Relaxed structures from a DFT study of these cases:
- N on O's site with added F near the interface of amorphous Al2O3 on amorphous InGaZnO4
- N on O's site near the interface of amorphous Al2O3 on amorphous InGaZnO4

They can include metastable forms and reference structures, such as a clean host or a free molecule. Learned potentials proposed many of the starting structures, and made any amorphous part.

A periodic cell (Al52Ga20In20NO157Zn20, net moment 1 μB), relaxed in r2SCAN:
270
Lattice="11 0 0 0 11 0 0 0 25.6374" pbc="T T T"
O 7.575 9.485 0.212
O 0.279 9.917 0.239
Ga 8.292 3.757 0.316
In 2.569 3.941 0.498
Zn 6.952 0.257 0.685
Zn 3.554 0.528 0.676
O 5.703 7.189 0.656
Ga 5.69 5.3 1.079
O 8.969 5.327 1.102
In 3.574 7.511 1.079
O 1.386 7.716 1.128
In 9.408 9.085 1.054
O 5.845 3.22 1.176
In 10.949 6.14 1.17
O 3.835 5.384 1.31
O 3.092 2.19 1.643
O 9.071 2.655 1.603
Zn 10.973 2.888 1.638
O 3.341 9.807 1.598
O 0.407 0.968 1.742
Zn 1.462 9.633 1.844
O 0.936 4.457 2.171
O 5.821 0.28 2.348
O 9.639 7.54 2.534
O 8.79 10.602 2.456
Ga 5.786 2.111 2.578
O 6.391 5.536 2.864
Zn 8.451 5.806 2.969
Ga 10.366 0.295 3.088
O 4.294 7.686 3.089
Ga 2.835 2.004 3.436
Zn 8.841 2.861 3.505
O 0.396 9.719 3.498
In 4.271 9.866 3.494
O 1.041 6.703 3.694
O 7.146 2.084 3.836
O 4.585 2.671 3.906
Zn 4.986 4.684 3.977
Ga 1.322 4.861 3.967
Ga 10.726 7.971 3.976
In 7.373 10.906 4.129
O 2.909 0.349 4.185
O 9.385 4.526 4.249
Zn 2.862 7.107 4.258
In 6.04 7.303 4.291
O 1.636 2.997 4.367
O 10.098 1.458 4.488
O 6.029 9.366 4.458
O 3.201 5.18 4.573
O 7.941 6.853 4.994
Zn 1.592 10.165 5.04
O 2.948 8.81 5.134
Ga 5.721 2.409 5.503
O 6.175 4.218 5.541
O 8.759 10.043 5.479
Zn 0.099 2.943 5.641
O 10.66 8.111 5.781
O 6.556 0.864 5.945
O 0.836 4.894 5.894
In 8.329 4.949 5.975
O 5.075 6.807 6.138
In 2.77 4.024 6.362
In 9.764 0.531 6.486
O 4.144 2.352 6.632
In 8.66 8.208 6.581
Zn 0.28 6.515 6.746
O 0.837 10.733 6.748
In 3.861 8.256 6.937
O 9.698 2.637 7.028
Zn 2.713 0.894 7.069
O 1.49 2.509 7.169
Zn 5.718 5.365 7.307
O 4.143 10.356 7.311
O 9.407 6.274 7.404
O 1.73 7.647 7.633
In 6.349 10.776 7.666
O 7.428 4.417 7.808
O 7.022 8.766 7.788
Ga 0.802 9.273 7.906
O 8.414 0.402 8.137
O 3.989 4.544 8.052
In 8.048 2.53 8.533
Ga 4.379 2.612 8.576
O 10.109 9.035 8.645
O 6.046 1.821 8.696
In 0.2 3.029 8.759
O 3.284 1.103 9.098
Zn 8.544 5.491 9.053
O 4.162 8.268 9.074
Ga 3.863 10.18 9.206
O 5.914 6.033 9.351
O 1.941 9.716 9.39
O 10.924 1.116 9.553
Zn 2.197 7.571 9.593
In 6.312 8.075 9.638
O 9.415 3.779 9.678
Ga 4.366 5.223 9.833
O 5.67 10.309 9.847
O 1.612 3.948 9.987
In 9.343 10.895 9.977
Zn 1.618 0.498 10.107
O 8.322 7.057 10.232
Ga 9.97 7.913 10.171
O 4.39 3.429 10.349
O 0.478 6.919 10.421
Zn 6.114 1.124 10.595
O 8.037 1.462 10.593
O 3.278 6.391 10.787
Ga 2.776 3.038 11.204
O 9.814 9.386 11.333
In 0.921 5.247 11.6
O 2.152 1.394 11.699
In 9.151 2.8 11.732
Ga 4.118 7.657 11.871
O 5.931 7.944 11.904
O 3.392 9.428 11.923
Zn 7.57 6.321 12.028
O 5.14 1.401 12.222
O 10.967 3.506 12.328
O 8.386 4.654 12.4
O 2.588 4.246 12.552
Zn 4.67 10.64 12.68
O 10.06 1.006 12.784
O 5.708 5.352 12.772
Ga 0.88 1.276 13.023
O 8.291 7.883 13.212
Ga 9.768 9.058 13.161
Ga 2.192 9.086 13.364
Zn 3.84 5.239 13.453
O 3.29 7.287 13.46
O 0.497 8.273 13.472
Ga 5.849 2.397 13.574
O 7.72 2.309 13.678
O 0.365 5.618 13.652
Ga 6.612 8.403 13.706
N 5.92 4.298 13.853
O 1.562 10.773 13.892
Al 7.933 4.172 14.026
O 6.101 10.163 13.965
Al 0.092 3.945 14.122
O 0.987 2.444 14.391
Al 0.53 6.964 14.704
O 9.519 10.017 14.687
In 9.267 1.163 14.787
O 9.472 3.647 14.888
O 7.667 5.654 15.037
O 3.115 9.221 15.061
O 5.294 1.565 15.222
O 5.729 7.553 15.166
Al 5.866 5.522 15.418
O 4.075 5.724 15.4
Al 3.647 7.512 15.361
Al 6.13 -0.001 15.556
Al 1.975 10.468 15.641
O 1.946 6.782 15.691
O 3.067 3.431 15.842
O 10.192 7.293 15.77
O 7.741 0.432 16.146
Al 1.431 2.521 16.119
O 0.679 4.276 16.058
Al 2.437 5.072 16.123
Al 8.6 6.582 16.23
Al 9.838 9.043 16.17
O 2.315 1.015 16.313
Al 4.592 2.778 16.388
O 8.155 8.365 16.382
O 0.526 9.699 16.371
O 10.571 1.87 16.564
O 5.806 4.092 16.607
Al 9.822 3.562 16.725
O 5.514 9.781 16.697
Al 6.47 8.201 16.872
O 8.993 5.14 17.232
O 8.079 2.849 17.286
O 6.8 6.385 17.32
O 3.967 7.697 17.292
Al 7.272 4.409 17.568
O 2.773 10.183 17.704
Al 7.87 1.177 17.756
O 4.347 1.959 17.911
O 2.506 5.244 17.881
Al 4.244 9.343 17.853
O 1.58 2.6 18.07
Al 1.035 9.606 18.073
Al 2.672 1.075 18.151
Al 2.753 6.903 18.359
O 10.356 3.522 18.533
O 10.184 9.115 18.482
O 6.48 0.518 18.636
Al 10.89 1.782 18.602
O 1.386 7.97 18.569
O 9.306 0.805 18.724
Al 1.156 4.313 18.682
O 6.65 8.499 18.673
O 0.885 0.215 18.827
O 0.126 5.765 18.919
Al 7.195 6.805 19.125
Al 9.451 5.064 19.198
O 7.448 4.768 19.31
O 8.94 6.874 19.298
Al 10.7 7.458 19.258
Al 5.146 1.53 19.47
O 4.541 9.37 19.648
Al 9.478 10.301 19.626
Al 6.375 9.97 19.788
O 3.37 0.921 19.878
O 3.466 6.75 19.963
O 5.952 6.408 20.346
O 0.447 1.925 20.435
O 1.884 4.247 20.367
O 6.006 2.816 20.454
O 7.997 10.131 20.483
Al 0.961 0.215 20.715
Al 6.169 4.641 20.778
Al 4.845 7.777 20.754
O 5.587 0.368 20.88
O 9.75 4.742 20.934
O 2.071 9.788 20.85
Al 3.761 10.503 20.946
O 0.1 7.515 20.991
Al 2.951 5.484 21.076
O 10.437 10.374 21.066
Al 1.285 3 21.486
O 6.195 8.79 21.464
O 4.382 4.58 21.637
Al 6.606 1.673 21.823
Al 0.041 5.811 21.795
Al 1.662 8.195 21.773
O 3.605 8.251 22.015
Al 7.594 9.619 22.13
O 1.808 6.295 22.151
O 8.274 2.35 22.252
O 7.191 4.864 22.301
Al 8.881 4.208 22.393
O 0.99 0.487 22.53
O 2.685 2.467 22.506
O 0.403 3.975 22.632
O 3.87 10.95 22.755
Al 4.144 3.375 22.917
Al 10.601 10.251 22.866
O 6.994 0.106 23.002
O 9.061 9.085 22.986
O 5.611 2.403 23.128
O 9.783 5.956 23.084
Al 2.464 0.861 23.308
O 0.767 8.875 23.273
O 5.024 6.445 23.599
Al 4.143 7.915 23.639
Al 6.577 5.762 23.71
Al 5.354 10.836 23.74
Al 9.274 7.472 23.767
Al 8.708 1.733 23.876
O 9.998 0.536 24.186
O 9.308 3.554 24.214
O 7.576 7.17 24.193
O 5.358 9.13 24.249
Al 0.096 3.941 24.334
O 4.057 3.478 24.686
O 2.825 8.052 24.767
O 2.148 0.535 24.967
Al 5.711 2.646 25.024
Al 1.042 8.4 25.012
O 6.689 4.609 25.098
O 5.197 0.812 25.228
O 7.5 1.955 25.178
O 0.994 5.154 25.212
O 10.266 7.668 25.227
Al 6.555 8.227 25.203
O 0.583 2.579 25.343
Al 0.443 0.745 25.507

A periodic cell (Al52Ga20In20NO157Zn20, charge +4, net moment 1 μB), relaxed in r2SCAN:
270
Lattice="11 0 0 0 11 0 0 0 25.6374" pbc="T T T"
Ga 8.295 3.739 0.299
O 7.548 9.483 0.255
O 0.253 9.922 0.259
In 2.587 3.953 0.513
O 5.668 7.199 0.649
Zn 6.932 0.262 0.677
Zn 3.54 0.536 0.677
In 9.391 9.084 1.038
Ga 5.704 5.32 1.053
O 8.972 5.312 1.085
In 10.939 6.143 1.141
In 3.566 7.505 1.114
O 5.855 3.256 1.17
O 1.385 7.721 1.167
O 3.852 5.373 1.4
O 9.101 2.648 1.6
Zn 10.998 2.916 1.632
O 3.124 2.187 1.696
O 3.299 9.894 1.724
O 0.445 0.988 1.757
Zn 1.43 9.643 1.835
O 0.931 4.495 2.208
O 5.816 0.296 2.409
Ga 5.735 2.139 2.545
O 9.621 7.54 2.538
O 8.771 10.617 2.459
O 6.41 5.614 2.86
Zn 8.442 5.817 2.91
Ga 10.34 0.347 3.044
O 4.31 7.748 3.127
Ga 2.846 2.033 3.476
Zn 8.837 2.927 3.468
O 0.346 9.746 3.489
In 4.263 9.927 3.564
O 7.122 2.185 3.79
O 1.045 6.753 3.799
O 4.588 2.746 3.91
Zn 4.956 4.76 3.875
Ga 1.334 4.91 3.98
Ga 10.689 7.992 3.972
In 7.364 10.95 4.079
O 9.384 4.573 4.258
Zn 2.872 7.168 4.284
In 6.05 7.377 4.304
O 1.664 3.043 4.407
O 2.943 0.472 4.483
O 10.088 1.492 4.471
O 3.213 5.239 4.591
O 5.988 9.457 4.609
O 7.941 6.957 5.022
Zn 1.509 10.115 4.994
O 2.963 8.882 5.176
Ga 5.854 2.521 5.402
O 6.192 4.347 5.514
O 8.691 10.058 5.498
Zn 0.112 2.977 5.626
O 10.679 8.19 5.791
O 6.734 1.01 5.91
O 0.859 4.889 5.945
In 8.296 5.049 5.93
O 5.114 6.891 6.18
In 2.821 4.032 6.322
In 9.789 0.526 6.408
Zn 2.903 0.894 6.58
O 4.287 2.378 6.588
In 8.673 8.253 6.601
Zn 0.313 6.555 6.679
O 0.826 10.763 6.699
In 3.889 8.322 6.957
O 9.859 2.569 7.08
O 1.677 2.449 7.179
Zn 5.726 5.394 7.289
O 9.426 6.329 7.365
O 4.229 10.456 7.397
In 6.443 10.79 7.487
O 1.772 7.679 7.605
O 7.479 4.402 7.796
Ga 0.839 9.295 7.813
O 7.05 8.834 7.875
O 4.004 4.544 8.017
O 8.487 0.397 8.106
In 8.147 2.526 8.467
Ga 4.491 2.562 8.479
O 6.14 1.693 8.615
O 10.158 9.085 8.601
In 0.391 2.942 8.742
Zn 8.652 5.482 8.978
O 4.148 8.295 9.097
O 5.892 6.059 9.341
O 1.979 9.762 9.31
Ga 3.911 10.255 9.272
O 3.451 1.196 9.448
O 9.604 3.821 9.601
Zn 2.27 7.665 9.579
In 6.278 8.075 9.661
O 10.931 1.189 9.754
Ga 4.371 5.164 9.78
In 9.365 10.898 9.927
O 1.875 3.72 10.139
O 8.41 7.067 10.147
Ga 10.045 7.944 10.076
Zn 1.579 0.396 10.181
O 4.668 3.395 10.237
O 5.625 10.198 10.192
O 0.551 6.938 10.309
Zn 6.198 1.168 10.514
O 8.108 1.525 10.556
O 3.23 6.228 10.854
Ga 3.188 2.557 11.052
O 9.848 9.388 11.284
In 1.101 5.24 11.355
In 9.278 2.898 11.59
O 2.128 1.25 11.78
Zn 7.847 6.392 11.913
Ga 4.107 7.499 11.942
O 3.38 9.26 11.878
O 5.942 7.71 11.979
O 5.125 1.219 12.1
O 10.869 3.927 12.316
O 8.087 4.574 12.278
Zn 4.981 10.325 12.253
O 3.597 3.669 12.706
O 10.049 1.251 12.854
N 4.957 3.729 13.002
Ga 0.901 1.226 13.126
Ga 9.841 8.977 13.092
O 8.338 7.825 13.175
O 5.33 4.925 13.3
O 0.571 8.18 13.342
Ga 2.239 9.142 13.369
Ga 5.79 2.057 13.564
O 1.183 5.508 13.628
O 3.32 7.261 13.556
Zn 3.213 5.31 13.746
Ga 6.647 8.316 13.738
O 7.543 2.457 13.872
O 6.155 10.098 13.897
Al 8.007 4.187 13.981
O 1.416 10.698 13.985
Al 0.211 4.033 14.102
O 1.176 2.59 14.259
Al 0.702 6.932 14.618
O 9.521 9.967 14.573
In 9.204 1.11 14.802
O 9.555 3.907 14.771
O 7.449 5.591 14.915
O 3.109 9.233 15.065
O 5.204 1.448 15.228
O 5.716 7.583 15.21
O 10.173 7.17 15.439
O 4.039 5.747 15.542
Al 3.635 7.556 15.476
Al 6.081 10.901 15.532
Al 5.802 5.714 15.747
Al 1.955 10.417 15.746
O 1.935 6.829 15.817
O 3.056 3.467 15.866
O 0.675 4.311 16.042
Al 8.615 6.475 16.019
Al 9.852 8.938 16.002
O 7.708 0.329 16.111
Al 1.413 2.534 16.071
O 2.26 1.023 16.298
O 10.539 1.916 16.314
Al 2.406 5.088 16.273
O 8.204 8.234 16.314
Al 4.557 2.731 16.389
O 0.465 9.602 16.395
O 5.814 4.034 16.506
Al 9.828 3.578 16.664
O 5.498 9.739 16.714
Al 6.527 8.229 16.921
O 8.903 5.115 17.112
O 8.089 2.765 17.173
O 6.65 6.367 17.286
O 3.941 7.698 17.352
Al 7.272 4.279 17.543
O 2.712 10.151 17.641
Al 7.856 1.111 17.73
O 4.305 1.941 17.915
Al 4.209 9.35 17.884
O 2.494 5.234 17.995
O 1.504 2.6 18.053
Al 0.953 9.563 18.13
Al 2.615 1.067 18.162
Al 2.742 6.909 18.447
O 10.28 3.492 18.488
O 6.46 0.498 18.622
O 1.361 7.941 18.623
O 10.178 9.079 18.596
O 9.318 0.778 18.677
Al 10.868 1.79 18.711
Al 1.123 4.303 18.748
O 6.721 8.491 18.68
O 0.877 0.219 18.826
O 0.065 5.731 18.887
Al 7.172 6.761 19.121
Al 9.411 5.029 19.241
O 7.433 4.713 19.257
O 8.904 6.813 19.309
Al 10.662 7.421 19.311
Al 5.117 1.498 19.48
O 4.545 9.345 19.649
Al 9.459 10.299 19.662
Al 6.371 9.95 19.817
O 3.344 0.874 19.87
O 3.456 6.748 20.036
O 5.936 6.371 20.33
O 1.847 4.249 20.416
O 0.437 1.926 20.462
O 5.984 2.793 20.451
O 7.979 10.185 20.517
Al 0.964 0.2 20.739
Al 6.131 4.61 20.792
Al 4.85 7.749 20.802
O 2.046 9.763 20.846
O 5.567 0.346 20.885
O 9.752 4.698 20.957
O 0.086 7.458 21.032
Al 3.747 10.459 20.974
Al 2.939 5.472 21.134
O 10.425 10.394 21.091
Al 1.278 2.984 21.536
O 6.216 8.766 21.456
O 4.374 4.559 21.656
Al 6.596 1.656 21.826
Al 1.65 8.179 21.794
Al 0.047 5.774 21.853
O 3.608 8.304 22.034
O 1.817 6.299 22.213
Al 7.592 9.619 22.153
O 8.257 2.345 22.261
O 7.174 4.857 22.294
Al 8.856 4.191 22.411
O 0.99 0.491 22.543
O 2.682 2.457 22.533
O 0.417 3.984 22.665
O 3.865 10.952 22.773
Al 4.138 3.36 22.937
Al 10.595 10.252 22.885
O 6.992 0.109 23.023
O 9.061 9.083 23.006
O 5.6 2.381 23.142
O 9.764 5.927 23.116
Al 2.462 0.851 23.328
O 0.768 8.88 23.291
O 5.018 6.474 23.574
Al 6.568 5.777 23.694
Al 4.133 7.944 23.66
Al 9.268 7.461 23.77
Al 5.348 10.858 23.756
Al 8.693 1.713 23.877
O 9.998 0.537 24.207
O 9.312 3.53 24.226
O 7.568 7.178 24.205
O 5.354 9.152 24.263
Al 0.094 3.941 24.357
O 4.061 3.488 24.707
O 2.833 8.082 24.817
O 2.139 0.516 24.986
Al 5.716 2.66 25.024
Al 1.041 8.409 25.022
O 6.687 4.623 25.085
O 7.495 1.959 25.195
O 1.01 5.152 25.233
O 10.269 7.664 25.237
Al 6.542 8.234 25.203
O 5.196 0.821 25.266
O 0.611 2.587 25.364
Al 0.435 0.754 25.509

A periodic cell (Al52Ga20In20NO157Zn20, charge +2, net moment 1 μB), relaxed in r2SCAN:
270
Lattice="11 0 0 0 11 0 0 0 25.6374" pbc="T T T"
O 7.574 9.479 0.232
Ga 8.295 3.742 0.316
O 0.271 9.91 0.251
In 2.578 3.937 0.505
Zn 6.938 0.25 0.666
Zn 3.546 0.521 0.663
O 5.699 7.185 0.658
Ga 5.697 5.299 1.075
O 8.979 5.309 1.107
In 3.575 7.501 1.08
O 1.389 7.709 1.141
In 9.408 9.075 1.057
O 5.859 3.219 1.183
In 10.954 6.13 1.158
O 3.843 5.373 1.34
O 3.105 2.18 1.648
O 9.079 2.637 1.608
Zn 10.98 2.884 1.633
O 3.344 9.811 1.613
O 0.424 0.964 1.752
Zn 1.467 9.63 1.837
O 0.938 4.452 2.183
O 5.838 0.266 2.364
O 9.647 7.529 2.542
O 8.806 10.581 2.484
Ga 5.792 2.099 2.572
O 6.404 5.544 2.868
Zn 8.466 5.793 2.958
Ga 10.38 0.291 3.088
O 4.312 7.689 3.091
Ga 2.85 1.991 3.435
Zn 8.844 2.852 3.497
O 0.409 9.714 3.503
In 4.291 9.867 3.492
O 1.052 6.693 3.721
O 7.15 2.078 3.842
O 4.598 2.667 3.906
Zn 4.988 4.677 3.95
Ga 1.339 4.853 3.968
Ga 10.741 7.968 3.971
In 7.385 10.896 4.125
O 2.945 0.354 4.225
Zn 2.874 7.102 4.239
O 9.392 4.509 4.256
In 6.058 7.301 4.272
O 1.664 2.99 4.379
O 10.114 1.444 4.504
O 6.035 9.365 4.489
O 3.217 5.178 4.583
O 7.953 6.853 4.993
Zn 1.609 10.157 5.021
O 2.957 8.799 5.133
Ga 5.753 2.402 5.482
O 6.187 4.217 5.527
O 8.758 10.034 5.5
Zn 0.115 2.926 5.633
O 10.675 8.111 5.782
O 0.849 4.87 5.904
O 6.609 0.876 5.959
In 8.328 4.951 5.957
O 5.114 6.8 6.133
In 2.789 3.993 6.344
In 9.785 0.511 6.485
O 4.179 2.335 6.628
In 8.678 8.192 6.569
Zn 0.298 6.504 6.718
O 0.862 10.724 6.734
In 3.888 8.238 6.908
Zn 2.752 0.879 7.037
O 9.733 2.603 7.044
O 1.52 2.486 7.169
Zn 5.73 5.334 7.274
O 4.186 10.333 7.293
O 9.419 6.263 7.392
O 1.754 7.627 7.62
In 6.386 10.742 7.639
O 7.448 4.39 7.786
O 7.064 8.741 7.802
Ga 0.846 9.258 7.876
O 4.014 4.526 8.04
O 8.44 0.383 8.143
In 8.062 2.51 8.52
Ga 4.403 2.585 8.566
O 10.157 9.052 8.626
O 6.069 1.791 8.696
In 0.208 3.004 8.742
Zn 8.555 5.473 9.03
O 4.187 8.231 9.042
O 3.323 1.068 9.086
Ga 3.894 10.149 9.179
O 5.965 5.999 9.35
O 1.979 9.695 9.368
O 10.961 1.094 9.534
Zn 2.251 7.545 9.575
In 6.323 8.038 9.63
O 9.416 3.761 9.679
Ga 4.399 5.2 9.807
O 5.704 10.247 9.829
O 1.605 3.941 9.966
In 9.38 10.898 9.972
Zn 1.657 0.478 10.086
Ga 10.048 7.941 10.134
O 8.403 7.075 10.194
O 4.396 3.409 10.342
O 0.521 6.915 10.401
Zn 6.133 1.066 10.562
O 8.049 1.434 10.593
O 3.329 6.359 10.781
Ga 2.774 3.035 11.182
O 9.839 9.39 11.321
In 0.88 5.216 11.562
O 2.139 1.398 11.678
In 9.113 2.782 11.746
Ga 4.157 7.604 11.882
O 5.978 7.869 11.943
O 3.413 9.363 11.901
Zn 7.957 6.455 12.027
O 5.145 1.277 12.175
O 10.91 3.505 12.325
O 8.324 4.673 12.394
O 2.524 4.223 12.538
Zn 4.712 10.526 12.67
O 10.063 0.959 12.793
O 5.503 5.131 12.944
Ga 0.884 1.271 13.016
O 8.363 7.941 13.244
Ga 9.838 9.154 13.17
O 0.529 8.287 13.442
Ga 2.215 9.1 13.35
O 3.336 7.251 13.473
Ga 5.852 2.211 13.553
Zn 3.631 5.24 13.569
O 0.337 5.631 13.611
O 7.729 2.298 13.675
N 5.982 4.112 13.656
Ga 6.646 8.381 13.725
O 1.59 10.78 13.884
Al 7.907 4.182 14.039
O 6.137 10.145 13.976
Al 0.076 3.958 14.115
O 0.969 2.454 14.373
Al 0.547 6.971 14.665
O 9.553 10.015 14.74
In 9.288 1.145 14.814
O 9.45 3.698 14.886
O 7.574 5.685 15.008
O 3.147 9.226 15.032
O 5.286 1.524 15.23
O 5.735 7.617 15.211
O 4.128 5.726 15.439
Al 3.656 7.527 15.377
O 1.967 6.758 15.642
Al 2.013 10.473 15.643
Al 6.133 10.976 15.576
Al 5.886 5.747 15.748
O 10.224 7.281 15.748
O 3.075 3.452 15.804
O 0.675 4.284 16.037
Al 1.424 2.525 16.101
O 7.743 0.406 16.151
Al 2.423 5.072 16.153
Al 8.642 6.565 16.158
Al 9.881 9.028 16.231
O 2.33 1.035 16.297
Al 4.595 2.78 16.371
O 8.186 8.324 16.384
O 0.577 9.676 16.358
O 10.568 1.878 16.535
O 5.836 4.088 16.577
Al 9.819 3.564 16.719
O 5.518 9.789 16.731
Al 6.52 8.27 16.916
O 8.932 5.134 17.196
O 8.091 2.804 17.282
O 6.679 6.409 17.319
O 3.934 7.702 17.297
Al 7.281 4.321 17.598
O 2.789 10.198 17.678
Al 7.873 1.14 17.767
O 4.354 1.987 17.905
O 2.501 5.249 17.895
Al 4.241 9.339 17.875
Al 2.679 1.093 18.144
O 1.572 2.613 18.052
Al 1.061 9.613 18.066
Al 2.748 6.906 18.391
O 10.171 9.113 18.42
O 10.338 3.525 18.519
O 6.476 0.512 18.642
Al 10.889 1.783 18.61
O 1.383 7.977 18.574
O 9.319 0.788 18.714
Al 1.147 4.314 18.696
O 6.684 8.509 18.696
O 0.896 0.22 18.811
O 0.108 5.767 18.874
Al 7.182 6.796 19.138
Al 9.445 5.071 19.205
Al 10.697 7.454 19.245
O 7.44 4.774 19.303
O 8.93 6.872 19.275
Al 5.147 1.535 19.472
Al 9.477 10.283 19.617
O 4.546 9.362 19.657
Al 6.375 9.973 19.817
O 3.379 0.922 19.861
O 3.462 6.749 19.984
O 0.447 1.924 20.422
O 1.864 4.256 20.377
O 5.946 6.406 20.357
O 6.011 2.82 20.452
O 8.004 10.144 20.494
Al 0.964 0.21 20.706
Al 6.151 4.639 20.802
Al 4.843 7.776 20.781
O 2.079 9.789 20.84
O 5.585 0.372 20.885
O 9.751 4.748 20.93
Al 3.764 10.51 20.948
O 0.105 7.504 20.976
O 10.453 10.344 21.044
Al 2.943 5.482 21.098
Al 1.273 2.994 21.493
O 6.199 8.796 21.469
O 4.376 4.574 21.646
Al 6.611 1.677 21.828
Al 0.04 5.811 21.806
Al 1.663 8.195 21.774
O 3.6 8.256 22.027
Al 7.599 9.623 22.141
O 1.801 6.297 22.168
O 8.278 2.352 22.255
O 7.193 4.863 22.306
Al 8.887 4.209 22.399
O 0.982 0.49 22.516
O 2.676 2.467 22.512
O 0.384 3.967 22.634
O 3.867 10.954 22.755
Al 4.138 3.368 22.927
Al 10.603 10.246 22.858
O 6.997 0.11 23.009
O 9.067 9.083 22.989
O 5.61 2.402 23.131
O 9.778 5.953 23.087
Al 2.454 0.856 23.305
O 0.769 8.875 23.273
O 5.027 6.45 23.597
Al 4.141 7.917 23.65
Al 6.58 5.763 23.715
Al 5.352 10.839 23.739
Al 9.273 7.469 23.771
Al 8.709 1.727 23.876
O 10.001 0.53 24.186
O 9.31 3.548 24.226
O 7.577 7.172 24.202
Al 0.098 3.929 24.34
O 5.357 9.134 24.256
O 4.06 3.475 24.695
O 2.825 8.052 24.78
O 2.138 0.517 24.963
Al 5.715 2.647 25.026
Al 1.042 8.398 25.013
O 6.69 4.609 25.104
O 5.198 0.811 25.235
O 7.501 1.952 25.182
O 1.004 5.141 25.216
O 10.27 7.661 25.232
Al 6.553 8.227 25.207
O 0.589 2.569 25.351
Al 0.438 0.737 25.507
